Relaxed structures from a DFT study of tBuNH2 adsorbed on bare Ru(0001)

They can include metastable forms and reference structures, such as a clean host or a free molecule. Learned potentials proposed many of the starting structures, and made any amorphous part.

A slab (C4H11NRu64), relaxed in r2SCAN+rVV10 with the first 32 atoms held:
80
Lattice="10.788 0 0 -5.394 9.3427 0 0 0 27" pbc="T T F"
Ru 0 1.557 5
Ru 2.697 1.557 5
Ru 5.394 1.557 5
Ru 8.091 1.557 5
Ru -1.349 3.893 5
Ru 1.349 3.893 5
Ru 4.045 3.893 5
Ru 6.743 3.893 5
Ru -2.697 6.229 5
Ru 0 6.229 5
Ru 2.697 6.229 5
Ru 5.394 6.229 5
Ru -4.045 8.564 5
Ru -1.349 8.564 5
Ru 1.349 8.564 5
Ru 4.045 8.564 5
Ru 1.349 0.779 7.126
Ru 4.045 0.779 7.126
Ru 6.743 0.779 7.126
Ru 9.44 0.779 7.126
Ru 0 3.114 7.126
Ru 2.697 3.114 7.126
Ru 5.394 3.114 7.126
Ru 8.091 3.114 7.126
Ru -1.349 5.45 7.126
Ru 1.349 5.45 7.126
Ru 4.045 5.45 7.126
Ru 6.743 5.45 7.126
Ru -2.697 7.786 7.126
Ru 0 7.786 7.126
Ru 2.697 7.786 7.126
Ru 5.394 7.786 7.126
Ru 0.011 1.551 9.249
Ru 2.705 1.551 9.25
Ru 5.401 1.551 9.245
Ru 8.1 1.551 9.245
Ru 1.357 3.889 9.249
Ru 6.752 3.885 9.244
Ru -2.686 6.224 9.248
Ru 0.011 6.222 9.245
Ru 2.704 6.223 9.244
Ru 5.402 6.224 9.248
Ru -1.341 8.563 9.241
Ru 1.358 8.558 9.246
Ru 4.055 8.561 9.24
Ru -1.34 3.89 9.252
Ru 4.055 3.888 9.251
Ru -4.038 8.564 9.251
Ru 4.08 0.769 11.287
Ru 6.746 0.774 11.299
Ru 9.416 0.767 11.286
Ru -0.014 3.128 11.298
Ru 2.722 3.131 11.3
Ru 5.405 3.109 11.292
Ru 8.089 3.109 11.291
Ru -1.344 5.457 11.297
Ru 1.354 5.456 11.295
Ru 4.05 5.456 11.297
Ru 6.748 5.451 11.296
Ru -2.68 7.758 11.286
Ru -0.002 7.785 11.299
Ru 2.708 7.786 11.299
Ru 5.385 7.756 11.287
Ru 1.354 0.784 11.365
N 1.36 0.603 13.578
H 0.117 3.105 13.582
H 2.546 3.133 13.578
H 2.178 0.012 13.728
H -4.838 9.336 13.73
H -0.813 1.88 14.472
H 3.506 1.927 14.465
C 0.089 2.497 14.502
C 2.592 2.524 14.497
C 1.35 1.662 14.642
H 0.006 3.202 15.331
H 2.663 3.231 15.326
C 1.36 0.949 15.997
H 0.482 0.308 16.105
H 2.255 0.33 16.103
H 1.352 1.675 16.81

A slab (C4H11NRu64), relaxed in r2SCAN+rVV10 with the first 32 atoms held:
80
Lattice="10.788 0 0 -5.394 9.3427 0 0 0 27" pbc="T T F"
Ru 0 1.557 5
Ru 2.697 1.557 5
Ru 5.394 1.557 5
Ru 8.091 1.557 5
Ru -1.349 3.893 5
Ru 1.349 3.893 5
Ru 4.045 3.893 5
Ru 6.743 3.893 5
Ru -2.697 6.229 5
Ru 0 6.229 5
Ru 2.697 6.229 5
Ru 5.394 6.229 5
Ru -4.045 8.564 5
Ru -1.349 8.564 5
Ru 1.349 8.564 5
Ru 4.045 8.564 5
Ru 1.349 0.779 7.126
Ru 4.045 0.779 7.126
Ru 6.743 0.779 7.126
Ru 9.44 0.779 7.126
Ru 0 3.114 7.126
Ru 2.697 3.114 7.126
Ru 5.394 3.114 7.126
Ru 8.091 3.114 7.126
Ru -1.349 5.45 7.126
Ru 1.349 5.45 7.126
Ru 4.045 5.45 7.126
Ru 6.743 5.45 7.126
Ru -2.697 7.786 7.126
Ru 0 7.786 7.126
Ru 2.697 7.786 7.126
Ru 5.394 7.786 7.126
Ru 0.01 1.551 9.236
Ru 2.705 1.553 9.249
Ru 5.403 1.556 9.243
Ru 8.101 1.554 9.248
Ru -1.339 3.888 9.246
Ru 1.356 3.888 9.243
Ru -2.689 6.224 9.242
Ru 0.009 6.222 9.248
Ru 2.706 6.224 9.242
Ru 5.402 6.224 9.249
Ru -1.341 8.558 9.249
Ru 4.055 3.887 9.252
Ru 6.751 3.888 9.251
Ru -4.04 8.556 9.251
Ru 1.359 8.557 9.25
Ru 4.058 8.555 9.251
Ru 1.371 0.801 11.286
Ru 4.045 0.776 11.297
Ru 6.754 0.776 11.296
Ru 9.429 0.8 11.284
Ru 0.004 3.104 11.301
Ru 2.695 3.106 11.297
Ru 5.4 3.102 11.294
Ru 8.101 3.108 11.298
Ru -1.34 5.449 11.295
Ru 1.349 5.449 11.294
Ru 4.034 5.426 11.3
Ru 6.766 5.429 11.296
Ru -2.662 7.794 11.288
Ru 0.004 7.777 11.3
Ru 2.67 7.793 11.287
Ru 5.4 7.777 11.365
H 4.265 5.397 13.555
H 6.696 5.513 13.612
N 5.374 7.962 13.581
H 4.547 8.544 13.72
H -4.619 8.582 13.742
H 3.242 6.58 14.41
C 4.171 6.009 14.47
C 6.672 6.107 14.54
H -3.233 6.751 14.549
C 5.385 6.906 14.646
H 4.096 5.302 15.298
H 6.747 5.396 15.365
C 5.317 7.619 16
H 4.403 8.213 16.08
H -4.614 8.284 16.131
H 5.323 6.893 16.814

A slab (C4H11NRu64), relaxed in r2SCAN+rVV10 with the first 32 atoms held:
80
Lattice="10.788 0 0 -5.394 9.3427 0 0 0 27" pbc="T T F"
Ru 0 1.557 5
Ru 2.697 1.557 5
Ru 5.394 1.557 5
Ru 8.091 1.557 5
Ru -1.349 3.893 5
Ru 1.349 3.893 5
Ru 4.045 3.893 5
Ru 6.743 3.893 5
Ru -2.697 6.229 5
Ru 0 6.229 5
Ru 2.697 6.229 5
Ru 5.394 6.229 5
Ru -4.045 8.564 5
Ru -1.349 8.564 5
Ru 1.349 8.564 5
Ru 4.045 8.564 5
Ru 1.349 0.779 7.126
Ru 4.045 0.779 7.126
Ru 6.743 0.779 7.126
Ru 9.44 0.779 7.126
Ru 0 3.114 7.126
Ru 2.697 3.114 7.126
Ru 5.394 3.114 7.126
Ru 8.091 3.114 7.126
Ru -1.349 5.45 7.126
Ru 1.349 5.45 7.126
Ru 4.045 5.45 7.126
Ru 6.743 5.45 7.126
Ru -2.697 7.786 7.126
Ru 0 7.786 7.126
Ru 2.697 7.786 7.126
Ru 5.394 7.786 7.126
Ru 5.402 1.551 9.249
Ru -1.339 3.89 9.248
Ru 1.358 3.887 9.235
Ru 4.054 3.889 9.248
Ru 6.752 3.892 9.243
Ru 0.01 6.223 9.246
Ru 2.705 6.224 9.243
Ru -4.037 8.56 9.25
Ru -1.341 8.559 9.242
Ru 1.358 8.558 9.248
Ru 4.055 8.559 9.242
Ru 0.013 1.548 9.251
Ru 2.703 1.549 9.251
Ru 8.101 1.55 9.251
Ru -2.688 6.224 9.251
Ru 5.404 6.223 9.251
Ru 4.081 0.787 11.288
Ru 6.747 0.771 11.3
Ru 9.412 0.786 11.287
Ru -0.011 3.136 11.284
Ru 2.719 3.137 11.286
Ru 5.393 3.112 11.297
Ru 8.103 3.112 11.296
Ru -1.339 5.444 11.298
Ru 1.352 5.439 11.301
Ru 4.044 5.442 11.297
Ru 6.748 5.437 11.294
Ru -2.674 7.765 11.296
Ru 0.008 7.785 11.295
Ru 2.697 7.785 11.294
Ru 5.383 7.762 11.3
Ru 1.354 0.771 11.366
N 1.327 0.957 13.581
H 5.606 7.736 13.553
H -2.751 7.85 13.616
H 0.502 1.542 13.718
H 2.124 1.573 13.743
H 4.582 8.922 14.4
C 5.51 8.35 14.466
C -2.778 8.442 14.546
H -1.893 9.083 14.56
C -4.064 9.244 14.647
H 5.429 7.644 15.295
H -2.709 7.729 15.37
C 1.258 0.615 16
H 0.343 1.207 16.077
H 2.114 1.281 16.134
H -4.132 9.232 16.814

A slab (C4H11NRu64), relaxed in r2SCAN+rVV10 with the first 32 atoms held:
80
Lattice="10.788 0 0 -5.394 9.3427 0 0 0 27" pbc="T T F"
Ru 0 1.557 5
Ru 2.697 1.557 5
Ru 5.394 1.557 5
Ru 8.091 1.557 5
Ru -1.349 3.893 5
Ru 1.349 3.893 5
Ru 4.045 3.893 5
Ru 6.743 3.893 5
Ru -2.697 6.229 5
Ru 0 6.229 5
Ru 2.697 6.229 5
Ru 5.394 6.229 5
Ru -4.045 8.564 5
Ru -1.349 8.564 5
Ru 1.349 8.564 5
Ru 4.045 8.564 5
Ru 1.349 0.779 7.126
Ru 4.045 0.779 7.126
Ru 6.743 0.779 7.126
Ru 9.44 0.779 7.126
Ru 0 3.114 7.126
Ru 2.697 3.114 7.126
Ru 5.394 3.114 7.126
Ru 8.091 3.114 7.126
Ru -1.349 5.45 7.126
Ru 1.349 5.45 7.126
Ru 4.045 5.45 7.126
Ru 6.743 5.45 7.126
Ru -2.697 7.786 7.126
Ru 0 7.786 7.126
Ru 2.697 7.786 7.126
Ru 5.394 7.786 7.126
Ru 0.01 1.552 9.242
Ru 2.704 1.551 9.25
Ru 5.407 1.55 9.244
Ru -1.339 3.888 9.245
Ru 1.355 3.889 9.247
Ru 4.055 3.89 9.249
Ru 6.753 3.888 9.248
Ru -2.689 6.224 9.237
Ru 0.009 6.223 9.245
Ru 2.707 6.223 9.242
Ru -1.339 8.558 9.248
Ru 4.055 8.559 9.249
Ru 8.1 1.553 9.252
Ru 5.4 6.228 9.251
Ru -4.042 8.559 9.251
Ru 1.356 8.559 9.252
Ru 1.379 0.801 11.29
Ru 4.048 0.77 11.296
Ru 6.74 0.781 11.293
Ru 9.437 0.801 11.297
Ru 0.008 3.115 11.295
Ru 2.698 3.114 11.299
Ru 5.402 3.117 11.296
Ru 8.095 3.12 11.297
Ru 1.352 5.443 11.295
Ru 4.042 5.412 11.289
Ru 6.759 5.422 11.285
Ru -1.351 5.452 11.301
Ru -2.664 7.785 11.285
Ru -0.004 7.78 11.297
Ru 2.678 7.778 11.298
Ru 5.395 7.786 11.364
H 9.413 0.677 13.592
N 5.55 7.689 13.58
H 2.767 7.936 13.568
H 5.658 6.685 13.726
H -4.311 8.085 13.734
H 3.323 6.49 14.443
C 9.941 0.387 14.517
H 0.14 0.856 14.504
C 3.266 7.58 14.486
C 4.635 8.219 14.644
H 9.364 0.805 15.344
H 2.615 7.865 15.315
C 5.239 7.839 15.998
H 5.324 6.753 16.094
H -4.554 8.276 16.115
H 4.61 8.203 16.812

A slab (C4H11NRu64), relaxed in rev-vdW-DF2 with the first 32 atoms held:
80
Lattice="10.8452 0 0 -5.4226 9.3922 0 0 0 27.1431" pbc="T T F"
Ru 0 1.565 5.026
Ru 2.711 1.565 5.026
Ru 5.423 1.565 5.026
Ru 8.134 1.565 5.026
Ru -1.356 3.914 5.026
Ru 1.356 3.914 5.026
Ru 4.066 3.914 5.026
Ru 6.779 3.914 5.026
Ru -2.711 6.262 5.026
Ru 0 6.262 5.026
Ru 2.711 6.262 5.026
Ru 5.423 6.262 5.026
Ru -4.066 8.609 5.026
Ru -1.356 8.609 5.026
Ru 1.356 8.609 5.026
Ru 4.066 8.609 5.026
Ru 1.356 0.783 7.164
Ru 4.066 0.783 7.164
Ru 6.779 0.783 7.164
Ru 9.49 0.783 7.164
Ru 0 3.131 7.164
Ru 2.711 3.131 7.164
Ru 5.423 3.131 7.164
Ru 8.134 3.131 7.164
Ru -1.356 5.479 7.164
Ru 1.356 5.479 7.164
Ru 4.066 5.479 7.164
Ru 6.779 5.479 7.164
Ru -2.711 7.827 7.164
Ru 0 7.827 7.164
Ru 2.711 7.827 7.164
Ru 5.423 7.827 7.164
Ru 0.009 1.561 9.298
Ru 2.717 1.561 9.298
Ru 5.428 1.56 9.293
Ru 8.142 1.56 9.293
Ru -1.349 3.91 9.298
Ru 1.363 3.91 9.295
Ru 4.074 3.909 9.298
Ru 6.785 3.907 9.291
Ru -2.703 6.259 9.294
Ru 0.009 6.256 9.293
Ru 2.716 6.257 9.292
Ru 5.429 6.258 9.295
Ru -4.061 8.611 9.3
Ru -1.35 8.609 9.289
Ru 1.363 8.604 9.294
Ru 4.075 8.608 9.288
Ru 4.099 0.773 11.349
Ru 9.465 0.772 11.348
Ru -2.695 7.8 11.348
Ru 5.412 7.799 11.349
Ru 1.36 0.791 11.431
Ru 6.781 0.778 11.36
Ru -0.013 3.147 11.357
Ru 2.732 3.149 11.359
Ru 5.431 3.126 11.353
Ru 8.133 3.126 11.353
Ru -1.351 5.485 11.358
Ru 1.359 5.482 11.357
Ru 4.069 5.484 11.358
Ru 6.782 5.48 11.356
Ru -0.004 7.827 11.36
Ru 2.721 7.828 11.36
N 1.369 0.57 13.65
H 0.104 3.051 13.707
H 2.582 3.079 13.693
H -4.867 9.344 13.788
H -3.229 9.358 13.781
H -0.809 1.825 14.631
H 3.534 1.869 14.601
C 0.1 2.446 14.637
C 2.612 2.47 14.622
C 1.366 1.603 14.747
H 0.039 3.155 15.476
H 2.672 3.18 15.46
C 1.382 0.848 16.085
H 0.496 0.201 16.181
H 2.282 0.22 16.17
H 1.38 1.556 16.926

A slab (C4H11NRu64), relaxed in vdW-DF2 with the first 32 atoms held:
80
Lattice="11.1785 0 0 -5.5893 9.6809 0 0 0 27.9774" pbc="T T F"
Ru 0 1.613 5.181
Ru 2.795 1.613 5.181
Ru 5.589 1.613 5.181
Ru 8.384 1.613 5.181
Ru -1.398 4.034 5.181
Ru 1.398 4.034 5.181
Ru 4.191 4.034 5.181
Ru 6.987 4.034 5.181
Ru -2.795 6.455 5.181
Ru 0 6.455 5.181
Ru 2.795 6.455 5.181
Ru 5.589 6.455 5.181
Ru -4.191 8.874 5.181
Ru -1.398 8.874 5.181
Ru 1.398 8.874 5.181
Ru 4.191 8.874 5.181
Ru 1.398 0.807 7.384
Ru 4.191 0.807 7.384
Ru 6.987 0.807 7.384
Ru 9.782 0.807 7.384
Ru 0 3.227 7.384
Ru 2.795 3.227 7.384
Ru 5.589 3.227 7.384
Ru 8.384 3.227 7.384
Ru -1.398 5.647 7.384
Ru 1.398 5.647 7.384
Ru 4.191 5.647 7.384
Ru 6.987 5.647 7.384
Ru -2.795 8.068 7.384
Ru 0 8.068 7.384
Ru 2.795 8.068 7.384
Ru 5.589 8.068 7.384
Ru 0.012 1.608 9.588
Ru 2.797 1.609 9.588
Ru 5.595 1.609 9.578
Ru 8.391 1.609 9.579
Ru -1.39 4.03 9.583
Ru 1.404 4.029 9.576
Ru 4.199 4.029 9.582
Ru 6.993 4.029 9.575
Ru -2.788 6.452 9.579
Ru 0.008 6.45 9.578
Ru 2.799 6.451 9.577
Ru 5.596 6.451 9.579
Ru -4.186 8.88 9.59
Ru -1.393 8.874 9.573
Ru 1.404 8.869 9.579
Ru 4.2 8.873 9.573
Ru 4.226 0.799 11.694
Ru 6.989 0.801 11.706
Ru 9.754 0.8 11.694
Ru -0.013 3.248 11.698
Ru 5.595 3.224 11.7
Ru 8.386 3.222 11.7
Ru 2.815 3.251 11.699
Ru 1.4 5.645 11.704
Ru 6.989 5.649 11.703
Ru -1.391 5.652 11.705
Ru 4.193 5.651 11.704
Ru -2.776 8.036 11.693
Ru 5.576 8.034 11.695
Ru -0.005 8.069 11.706
Ru 2.806 8.07 11.707
Ru 1.401 0.819 11.801
N 1.406 0.543 14.139
H -3.375 9.606 14.244
H 0.145 3.019 14.334
H 2.688 3.012 14.321
H -4.999 9.617 14.25
H -0.756 1.788 15.232
H 3.592 1.772 15.204
C 0.151 2.4 15.237
C 2.69 2.39 15.223
C 1.418 1.53 15.308
H 0.109 3.07 16.099
H 2.748 3.058 16.086
C 1.422 0.703 16.619
H 0.534 0.07 16.684
H 2.307 0.064 16.674
H 1.43 1.367 17.487
